Relaxed surfaces of Ta7O8NBa2S (P4/nmm)

Miller indices refer to the conventional cell with roughly a = 4.2 Å, c = 31.2 Å. A slab's termination, or an adsorbate's site, needn't be the most stable one. Unless it was free, the lattice is the bulk crystal's, which may come from another functional.

A (001) slab (4 Ba, 2 N, 16 O, 2 S and 14 Ta atoms), relaxed in r2SCAN:
38
Lattice="4.2034 0 0 0 4.2034 0 0 0 44.2141" pbc="T T F"
S 1.051 1.051 7.898
Ba 3.153 3.153 8.37
O 3.153 1.051 10.402
O 1.051 3.153 10.402
Ta 1.051 1.051 10.512
Ta 3.153 1.051 12.493
Ta 1.051 3.153 12.493
O 3.153 3.153 12.548
Ta 1.051 1.051 14.611
O 3.153 1.051 14.588
O 1.051 3.153 14.588
N 3.153 3.153 16.676
Ta 3.153 1.051 16.756
Ta 1.051 3.153 16.756
Ta 1.051 1.051 18.766
O 3.153 1.051 18.883
O 1.051 3.153 18.883
Ba 3.153 3.153 20.74
O 1.051 1.051 20.851
O 3.153 3.153 23.363
Ba 1.051 1.051 23.474
O 3.153 1.051 25.331
O 1.051 3.153 25.331
Ta 3.153 3.153 25.448
N 1.051 1.051 27.538
Ta 3.153 1.051 27.458
Ta 1.051 3.153 27.458
O 3.153 1.051 29.626
O 1.051 3.153 29.626
Ta 3.153 3.153 29.603
O 1.051 1.051 31.666
Ta 3.153 1.051 31.721
Ta 1.051 3.153 31.721
Ta 3.153 3.153 33.702
O 3.153 1.051 33.812
O 1.051 3.153 33.812
Ba 1.051 1.051 35.844
S 3.153 3.153 36.316

A (100) slab (12 Ba, 6 N, 48 O, 6 S and 42 Ta atoms), relaxed in r2SCAN:
114
Lattice="4.2034 0 0 0 31.2239 0 0 0 26.3085" pbc="T T F"
S 3.153 13.843 7.386
O 1.051 7.399 7.533
O 1.051 3.262 7.727
O 1.051 11.479 7.716
Ba 3.153 17.973 7.708
Ta 3.153 11.476 7.908
O 1.051 19.616 7.924
O 3.153 21.626 7.905
O 1.051 23.718 7.941
N 3.153 25.882 7.906
Ta 3.153 3.267 8.044
Ta 1.051 5.331 8.035
Ta 3.153 7.404 7.968
Ta 1.051 9.456 7.98
Ta 1.051 25.882 8.016
O 1.051 27.975 7.982
Ba 3.153 29.69 8.013
Ta 1.051 21.686 8.059
O 3.153 1.286 8.197
Ba 1.051 13.864 9.655
S 1.051 17.062 9.723
Ta 3.153 9.546 9.924
O 3.153 11.656 9.886
O 1.051 29.952 9.917
Ba 1.051 1.293 10.002
O 3.153 3.217 10.013
Ta 3.153 5.325 9.975
N 1.051 5.411 9.993
O 3.153 7.464 10.005
O 1.051 9.477 9.995
O 3.153 19.525 10.033
Ta 1.051 19.683 9.99
Ta 3.153 21.628 9.958
Ta 1.051 23.752 9.971
Ta 3.153 25.861 9.975
Ta 1.051 27.839 10.001
O 3.153 23.709 10.105
O 3.153 27.996 10.074
O 1.051 11.7 12.009
S 3.153 14.194 11.986
O 1.051 3.216 12.072
Ta 3.153 3.337 12.139
Ta 1.051 5.341 12.124
O 1.051 7.509 12.052
Ta 3.153 7.482 12.129
Ta 1.051 9.621 12.12
Ta 3.153 11.591 12.059
Ba 3.153 17.422 12.082
O 3.153 21.656 12.118
O 1.051 23.699 12.123
N 3.153 25.808 12.124
Ta 1.051 25.86 12.143
O 1.051 28 12.138
Ba 3.153 29.846 12.129
O 3.153 1.247 12.16
O 1.051 19.501 12.156
Ta 1.051 21.603 12.185
Ta 3.153 9.621 14.123
O 1.051 29.977 14.148
Ba 1.051 1.378 14.179
O 3.153 3.224 14.171
N 1.051 5.416 14.185
Ta 3.153 5.364 14.165
O 3.153 7.525 14.185
O 1.051 9.568 14.191
O 3.153 11.723 14.153
Ba 1.051 13.801 14.227
Ta 1.051 19.633 14.25
Ta 3.153 21.603 14.188
Ta 1.051 23.742 14.179
Ta 3.153 25.883 14.185
Ta 1.051 27.887 14.17
O 3.153 28.008 14.237
S 1.051 17.03 14.322
O 3.153 19.524 14.299
O 3.153 23.715 14.257
O 1.051 3.228 16.234
O 1.051 7.515 16.204
Ta 3.153 3.385 16.308
Ta 1.051 5.363 16.334
Ta 3.153 7.472 16.337
Ta 3.153 11.541 16.318
O 1.051 11.699 16.276
O 3.153 21.747 16.314
O 1.051 23.76 16.304
N 3.153 25.813 16.315
Ta 1.051 25.898 16.333
O 1.051 28.007 16.296
Ba 3.153 29.931 16.306
O 3.153 1.272 16.392
Ta 1.051 9.596 16.351
O 1.051 19.568 16.423
Ta 1.051 21.678 16.384
S 3.153 14.162 16.585
Ba 3.153 17.36 16.654
O 1.051 29.938 18.112
Ta 3.153 9.538 18.25
Ba 1.051 1.534 18.296
O 3.153 3.249 18.326
Ta 3.153 5.342 18.292
Ta 3.153 21.768 18.328
Ta 1.051 23.82 18.341
Ta 3.153 25.892 18.274
Ta 1.051 27.956 18.264
N 1.051 5.342 18.402
O 3.153 7.506 18.367
O 1.051 9.598 18.403
O 3.153 11.608 18.384
Ta 1.051 19.748 18.4
Ba 1.051 13.251 18.6
O 3.153 19.745 18.592
O 3.153 27.962 18.582
O 3.153 23.825 18.775
S 1.051 17.381 18.923

A (201) slab (20 Ba, 10 N, 80 O, 10 S and 70 Ta atoms), relaxed in r2SCAN with the first 72 atoms held:
190
Lattice="4.2034 0 0 0 62.5892 0 0 0 26.0961" pbc="T T F"
O 1.051 2.723 11.168
O 3.153 34.018 11.168
Ta 1.051 34.134 11.175
Ta 1.051 4.845 11.31
N 3.153 4.926 11.316
Ta 3.153 36.139 11.31
O 1.051 7.01 11.456
Ta 1.051 38.282 11.455
O 3.153 38.304 11.456
O 3.153 9.044 11.593
Ta 1.051 9.103 11.597
Ta 3.153 40.397 11.597
O 1.051 11.184 11.737
Ta 1.051 42.37 11.73
O 3.153 42.479 11.737
Ba 3.153 13.251 11.876
S 1.051 44.976 11.905
S 3.153 16.484 12.094
Ba 1.051 48.209 12.123
O 1.051 18.981 12.262
Ta 3.153 19.09 12.269
O 3.153 50.276 12.262
Ta 1.051 21.063 12.402
O 1.051 52.416 12.406
Ta 3.153 52.357 12.402
O 1.051 23.156 12.543
Ta 3.153 23.178 12.544
O 3.153 54.45 12.543
Ta 1.051 25.321 12.689
N 1.051 56.534 12.683
Ta 3.153 56.615 12.689
Ta 3.153 27.326 12.824
O 1.051 27.442 12.831
O 3.153 58.737 12.831
O 3.153 29.408 12.964
Ba 1.051 60.591 12.956
O 1.051 0.617 13.132
Ba 3.153 32.023 13.14
O 3.153 2.582 13.265
Ta 1.051 2.698 13.272
O 1.051 33.877 13.265
Ta 3.153 4.704 13.407
Ta 1.051 35.998 13.407
N 3.153 36.079 13.413
Ta 1.051 6.846 13.552
O 3.153 6.869 13.553
O 1.051 38.163 13.553
Ta 3.153 8.961 13.694
O 3.153 40.198 13.69
Ta 1.051 40.256 13.694
Ta 1.051 10.934 13.827
O 3.153 11.043 13.834
O 1.051 42.338 13.834
S 1.051 13.54 14.002
Ba 3.153 44.405 13.973
Ba 1.051 16.773 14.22
S 3.153 47.638 14.191
O 3.153 18.84 14.359
O 1.051 50.135 14.359
Ta 3.153 50.244 14.366
Ta 3.153 20.922 14.499
O 1.051 20.98 14.503
Ta 1.051 52.216 14.499
O 3.153 23.014 14.64
O 1.051 54.309 14.64
Ta 3.153 54.332 14.641
N 1.051 25.098 14.78
Ta 3.153 25.179 14.786
Ta 1.051 56.474 14.786
O 3.153 27.301 14.928
Ta 3.153 58.48 14.921
O 1.051 58.596 14.928
S 3.153 17.254 7.415
Ba 1.051 49.207 7.729
O 1.051 19.528 7.95
O 1.051 23.59 8.009
O 3.153 50.71 8.076
Ta 3.153 19.463 8.165
O 1.051 52.684 8.209
Ta 1.051 21.509 8.336
Ta 3.153 23.537 8.429
Ta 3.153 52.749 8.369
O 3.153 54.775 8.387
O 1.051 27.701 8.496
N 1.051 56.927 8.485
Ta 1.051 25.613 8.637
Ta 3.153 56.937 8.59
O 3.153 59.008 8.697
Ta 3.153 27.666 8.776
O 3.153 2.96 8.913
Ba 1.051 60.708 8.85
O 3.153 7.116 9.028
O 3.153 29.636 9.036
Ba 3.153 32.473 9.027
O 1.051 34.186 9.137
O 1.051 0.954 9.197
Ta 1.051 2.94 9.208
N 3.153 36.284 9.229
Ta 1.051 36.274 9.331
Ta 3.153 5.008 9.356
Ta 1.051 7.082 9.438
O 1.051 38.461 9.425
O 3.153 11.187 9.537
S 1.051 13.558 9.529
O 3.153 40.549 9.528
Ta 3.153 9.151 9.598
Ba 1.051 16.636 9.57
S 3.153 47.926 9.632
Ta 1.051 11.162 9.724
Ta 1.051 40.496 9.666
O 1.051 42.588 9.678
Ba 3.153 44.335 9.671
O 3.153 19.175 10.115
O 1.051 50.435 10.161
Ta 3.153 50.585 10.154
Ta 3.153 21.274 10.296
O 1.051 21.353 10.336
Ta 1.051 52.545 10.269
Ta 3.153 54.666 10.423
O 3.153 23.355 10.459
O 1.051 54.617 10.515
N 1.051 25.392 10.59
Ta 3.153 25.483 10.582
Ta 1.051 56.769 10.556
Ta 3.153 58.727 10.724
O 3.153 27.587 10.751
Ba 1.051 29.499 10.849
O 1.051 58.892 10.786
O 3.153 60.848 10.796
Ba 3.153 0.818 11.011
O 1.051 32.051 10.959
Ba 1.051 29.207 15.085
O 3.153 60.562 15.138
Ba 3.153 0.525 15.247
O 1.051 2.438 15.345
O 1.051 31.765 15.3
O 3.153 33.722 15.31
Ta 1.051 33.886 15.372
Ta 1.051 4.541 15.514
N 3.153 4.632 15.506
Ta 3.153 35.845 15.54
O 1.051 6.669 15.637
O 3.153 37.996 15.581
Ta 1.051 37.947 15.673
Ta 1.051 8.75 15.8
O 3.153 8.671 15.76
Ta 3.153 40.068 15.827
Ta 1.051 42.028 15.943
O 3.153 42.179 15.935
O 1.051 10.849 15.981
Ta 3.153 18.862 16.372
Ba 1.051 48.279 16.426
O 3.153 50.025 16.418
Ta 3.153 52.117 16.43
Ba 3.153 13.388 16.526
Ta 1.051 20.873 16.498
S 1.051 44.688 16.464
S 3.153 16.466 16.568
O 1.051 18.837 16.559
O 1.051 52.064 16.568
Ta 3.153 22.942 16.658
Ta 1.051 25.016 16.74
O 3.153 54.152 16.671
Ta 3.153 56.34 16.765
Ta 3.153 27.084 16.888
O 3.153 29.071 16.899
N 1.051 56.33 16.867
O 3.153 58.427 16.959
O 1.051 0.388 17.06
O 1.051 22.908 17.068
Ba 1.051 60.14 17.069
O 1.051 27.064 17.183
Ba 3.153 31.905 17.246
Ta 1.051 2.358 17.32
O 1.051 33.605 17.399
Ta 3.153 4.411 17.46
Ta 1.051 35.676 17.506
O 3.153 2.323 17.6
N 3.153 35.687 17.611
Ta 1.051 6.487 17.667
O 1.051 37.838 17.709
Ta 1.051 39.864 17.727
Ta 3.153 8.515 17.76
Ta 1.051 10.561 17.931
O 3.153 39.929 17.887
O 1.051 41.904 18.02
O 3.153 6.434 18.087
O 3.153 10.496 18.146
Ba 3.153 43.407 18.367
S 1.051 12.771 18.682

A (101) slab (12 Ba, 6 N, 48 O, 6 S and 42 Ta atoms), relaxed in r2SCAN with the first 54 atoms held:
114
Lattice="4.2034 0 0 0 31.5056 0 0 0 30.0055" pbc="T T F"
O 3.153 1.934 12.309
Ta 1.051 2.049 12.324
O 1.051 18.363 12.4
Ta 3.153 18.472 12.414
Ta 3.153 4.041 12.592
Ta 1.051 20.431 12.678
Ta 1.051 6.169 12.879
O 3.153 6.192 12.882
O 1.051 22.51 12.958
Ta 3.153 22.532 12.961
Ta 3.153 8.271 13.162
Ta 1.051 24.66 13.247
Ta 1.051 10.23 13.425
O 3.153 10.338 13.44
Ta 3.153 26.653 13.516
O 1.051 26.768 13.531
S 1.051 12.818 13.774
O 3.153 28.72 13.794
Ba 3.153 31.317 14.144
Ba 1.051 16.03 14.206
O 1.051 1.653 14.391
O 3.153 18.083 14.483
Ta 1.051 3.761 14.675
N 3.153 3.842 14.686
O 1.051 20.208 14.769
Ta 3.153 20.151 14.761
O 1.051 5.911 14.965
O 3.153 22.229 15.041
O 3.153 7.932 15.237
Ta 1.051 7.99 15.245
N 1.051 24.299 15.319
Ta 3.153 24.38 15.33
O 1.051 10.058 15.523
O 3.153 26.487 15.614
Ba 3.153 12.111 15.799
Ba 1.051 28.329 15.862
S 3.153 15.323 16.232
O 1.051 30.926 16.212
O 3.153 1.373 16.474
Ta 1.051 1.488 16.49
O 1.051 17.803 16.565
Ta 3.153 17.911 16.58
Ta 3.153 3.48 16.758
Ta 1.051 19.87 16.844
Ta 1.051 5.608 17.045
O 3.153 5.631 17.048
O 1.051 21.949 17.124
Ta 3.153 21.971 17.127
Ta 3.153 7.71 17.327
Ta 1.051 24.099 17.413
Ta 1.051 9.669 17.591
O 3.153 9.777 17.606
Ta 3.153 26.092 17.681
O 1.051 26.207 17.697
S 3.153 16.966 7.495
O 1.051 19.215 8.12
Ta 3.153 19.215 8.268
O 1.051 23.264 8.439
Ta 1.051 21.181 8.635
Ta 3.153 23.181 8.869
Ta 1.051 25.232 9.213
O 1.051 27.321 9.183
Ta 3.153 27.27 9.488
Ba 1.051 16.789 9.705
O 3.153 29.214 9.894
Ba 3.153 0.551 10.062
O 3.153 18.73 10.226
O 1.051 2.232 10.302
N 3.153 4.315 10.523
Ta 1.051 4.318 10.63
Ta 3.153 20.794 10.565
O 1.051 20.856 10.62
O 1.051 6.477 10.867
O 3.153 22.856 10.884
O 3.153 8.559 11.111
N 1.051 24.876 11.143
Ta 3.153 24.976 11.146
Ta 1.051 8.497 11.245
O 1.051 10.592 11.403
Ba 3.153 12.335 11.547
O 3.153 27.061 11.453
Ba 1.051 28.959 11.689
S 3.153 15.822 11.846
O 1.051 31.492 11.971
O 3.153 28.154 18.034
S 1.051 12.318 18.159
Ba 3.153 30.687 18.316
Ba 1.051 15.806 18.458
O 1.051 1.08 18.552
O 3.153 17.549 18.602
Ta 3.153 19.644 18.76
Ta 1.051 3.165 18.86
N 3.153 3.265 18.862
O 1.051 19.582 18.894
O 1.051 5.285 19.121
O 3.153 21.663 19.139
Ta 1.051 7.347 19.44
O 3.153 7.284 19.385
Ta 3.153 23.823 19.375
N 1.051 23.826 19.482
O 3.153 25.909 19.704
O 1.051 9.411 19.779
Ba 1.051 27.59 19.943
O 1.051 30.433 20.112
Ba 3.153 11.352 20.301
Ta 1.051 0.87 20.517
O 3.153 0.819 20.822
Ta 3.153 2.909 20.792
Ta 1.051 4.96 21.137
Ta 3.153 6.96 21.371
O 3.153 4.876 21.567
Ta 1.051 8.926 21.738
O 3.153 8.926 21.885
S 1.051 11.175 22.51

A (101) slab (12 Ba, 6 N, 48 O, 6 S and 42 Ta atoms), relaxed in r2SCAN:
114
Lattice="4.2034 0 0 0 31.5056 0 0 0 29.3378" pbc="T T F"
O 3.153 19.548 7.817
O 1.051 21.526 8.101
Ta 3.153 21.509 8.217
O 3.153 23.548 8.421
N 1.051 25.666 8.704
Ta 3.153 25.62 8.813
Ba 3.153 13.704 8.95
O 3.153 27.703 9.111
S 3.153 16.542 9.282
Ba 1.051 29.35 9.361
Ta 3.153 19.095 9.634
O 3.153 2.643 9.78
O 1.051 19.023 9.909
O 1.051 0.622 9.954
Ta 1.051 2.606 10.094
Ta 1.051 21.088 10.077
O 3.153 6.757 10.204
Ta 3.153 4.641 10.398
Ta 3.153 23.201 10.433
Ta 1.051 6.687 10.624
O 1.051 23.152 10.558
Ta 1.051 25.295 10.735
Ta 3.153 8.721 10.926
O 3.153 10.778 10.883
S 1.051 13.221 10.975
Ta 1.051 10.608 11.087
Ta 3.153 27.247 11.082
O 1.051 27.389 11.174
O 3.153 29.339 11.329
Ba 1.051 16.745 11.533
Ba 3.153 0.358 11.73
O 1.051 2.268 12.032
O 3.153 18.643 11.994
O 1.051 20.773 12.228
Ta 1.051 4.359 12.315
N 3.153 4.429 12.344
Ta 3.153 20.698 12.263
O 3.153 22.805 12.537
O 1.051 6.473 12.657
O 3.153 8.449 12.932
Ta 1.051 8.544 12.867
N 1.051 24.903 12.854
Ta 3.153 24.947 12.886
O 1.051 10.642 13.134
O 3.153 27.063 13.208
Ba 3.153 12.692 13.369
Ba 1.051 28.901 13.466
S 3.153 15.872 13.721
O 1.051 31.495 13.858
Ta 3.153 18.481 14.044
O 3.153 1.952 14.061
Ta 1.051 2.054 14.145
O 1.051 18.348 14.115
Ta 1.051 20.423 14.268
Ta 3.153 4.048 14.437
O 1.051 22.498 14.646
Ta 3.153 22.54 14.562
O 3.153 6.203 14.691
Ta 1.051 6.161 14.776
Ta 1.051 24.654 14.901
Ta 3.153 8.278 15.07
O 3.153 10.354 15.223
Ta 3.153 26.648 15.193
Ta 1.051 10.221 15.294
O 1.051 26.75 15.277
O 3.153 28.712 15.48
S 1.051 12.83 15.616
Ba 3.153 31.306 15.871
Ba 1.051 16.009 15.969
O 1.051 1.638 16.13
O 3.153 18.059 16.204
O 1.051 20.253 16.405
Ta 1.051 3.755 16.452
N 3.153 3.799 16.483
Ta 3.153 20.157 16.471
O 3.153 22.228 16.68
O 1.051 5.896 16.801
N 1.051 24.273 16.994
Ta 3.153 24.342 17.023
O 3.153 7.928 17.11
Ta 1.051 8.003 17.075
O 1.051 10.058 17.344
O 3.153 26.434 17.305
Ba 1.051 28.343 17.607
Ba 3.153 11.957 17.804
O 1.051 30.868 18.009
O 3.153 1.313 18.164
Ta 1.051 1.455 18.255
Ta 3.153 18.093 18.25
S 3.153 15.48 18.362
Ta 1.051 19.981 18.412
O 1.051 17.924 18.455
Ta 3.153 3.407 18.603
Ta 3.153 22.014 18.713
O 3.153 5.55 18.78
Ta 1.051 5.5 18.905
Ta 1.051 24.061 18.94
O 1.051 21.945 19.134
Ta 3.153 26.096 19.244
Ta 3.153 7.614 19.26
O 3.153 9.678 19.429
O 3.153 28.079 19.383
O 1.051 26.058 19.558
Ta 1.051 9.606 19.704
Ba 3.153 30.857 19.977
S 1.051 12.16 20.056
O 1.051 0.998 20.226
Ba 1.051 14.997 20.388
Ta 1.051 3.082 20.525
N 3.153 3.036 20.634
O 1.051 5.154 20.916
Ta 1.051 7.193 21.121
O 3.153 7.176 21.237
O 1.051 9.154 21.521
